Relaxed point defects in InSbNi6 (P4/mmm)

Each is one defect in a periodic cell, named by the atoms that it adds and removes. Nearby atoms may have rearranged, and its site needn't be the most stable one. Unless it was free, the lattice is the bulk crystal's, which may come from another functional.

One interstitial H atom (HIn4Ni24Sb4, net moment 0.3 μB), relaxed in r2SCAN with the lattice free:
33
Lattice="-3.6942 -3.6942 0 -3.6942 0 14.7815 0 0 -29.5629" pbc="T T T"
Ni -3.713 -1.885 -22.209
Ni -1.866 -0.038 -22.209
Ni -3.714 -1.885 -18.558
Ni -1.866 -0.038 -18.558
Ni -3.734 -1.885 -14.818
Ni -1.866 -0.018 -14.818
In -3.713 -0.038 -12.97
Ni -5.561 -1.885 -12.932
Ni -3.714 -1.885 -11.078
Ni -1.866 -0.038 -11.078
Sb -3.713 -0.038 -9.299
Ni -5.561 -1.885 -9.224
Ni -3.713 -1.885 -7.428
Ni -1.866 -0.038 -7.428
Ni -5.561 -1.885 -5.634
Sb -3.713 -0.038 -5.556
Ni -3.713 -1.885 -3.777
Ni -1.866 -0.039 -3.777
Ni -5.561 -1.885 -1.942
In -3.713 -0.038 -1.885
H -5.561 -1.885 -0.037
Ni -3.693 -1.885 -0.037
Ni -1.866 -0.058 -0.037
In -3.713 -0.038 1.811
Ni -5.561 -1.885 1.868
Ni -3.713 -1.885 3.703
Ni -1.866 -0.039 3.703
Sb -3.713 -0.038 5.482
Ni -5.561 -1.885 5.56
Ni -5.561 -1.885 9.15
Sb -3.713 -0.038 9.225
Ni -5.561 -1.885 12.858
In -3.713 -0.038 12.896
